Relaxed crystal structures

Au2PdSn (Pmmn), relaxed in r2SCAN:
{"group": "Pmmn", "origin": 2, "cell": {"a": 4.712, "b": 5.741, "c": 5.265}, "sites": [["Pd", "2a", 0.25, 0.25, 0.145], ["Au", "4e", 0.25, 0.0016, 0.654], ["Sn", "2b", 0.25, 0.75, 0.1518]]}

Au3Zn (Pmmn), relaxed in r2SCAN:
{"group": "Pmmn", "origin": 2, "cell": {"a": 4.686, "b": 5.695, "c": 4.991}, "sites": [["Au", "2a", 0.25, 0.25, 0.1553], ["Au", "4e", 0.25, -0.0004, 0.668], ["Zn", "2b", 0.25, 0.75, 0.171]]}

MgAu3 (Pmmn), relaxed in r2SCAN:
{"group": "Pmmn", "origin": 2, "cell": {"a": 4.761, "b": 5.743, "c": 5.068}, "sites": [["Au", "2a", 0.25, 0.25, 0.1618], ["Au", "4e", 0.25, 0.0005, 0.6686], ["Mg", "2b", 0.25, 0.75, 0.1644]]}

AgAu3 (Pmmn), relaxed in r2SCAN:
{"group": "Pmmn", "origin": 2, "cell": {"a": 4.807, "b": 5.828, "c": 4.997}, "sites": [["Au", "2a", 0.25, 0.25, 0.1708], ["Au", "4e", 0.25, 0, 0.6698], ["Ag", "2b", 0.25, 0.75, 0.1672]]}

AgAu2Zn (Pmmn), relaxed in r2SCAN:
{"group": "Pmmn", "origin": 2, "cell": {"a": 4.69, "b": 5.773, "c": 4.89}, "sites": [["Ag", "2a", 0.25, 0.25, 0.1722], ["Au", "4e", 0.25, -0.0001, 0.6816], ["Zn", "2b", 0.25, 0.75, 0.1852]]}

CuAu3 (Pmmn), relaxed in r2SCAN:
{"group": "Pmmn", "origin": 2, "cell": {"a": 4.674, "b": 5.602, "c": 4.937}, "sites": [["Au", "2a", 0.25, 0.25, 0.1537], ["Au", "4e", 0.25, -0.001, 0.6661], ["Cu", "2b", 0.25, 0.75, 0.1655]]}

MnAu3 (Pmmn), relaxed in r2SCAN:
{"group": "Pmmn", "origin": 2, "cell": {"a": 4.75, "b": 5.713, "c": 5.001}, "sites": [["Au", "2a", 0.25, 0.25, 0.1547], ["Au", "4e", 0.25, 0, 0.6649], ["Mn", "2b", 0.25, 0.75, 0.1609]]}
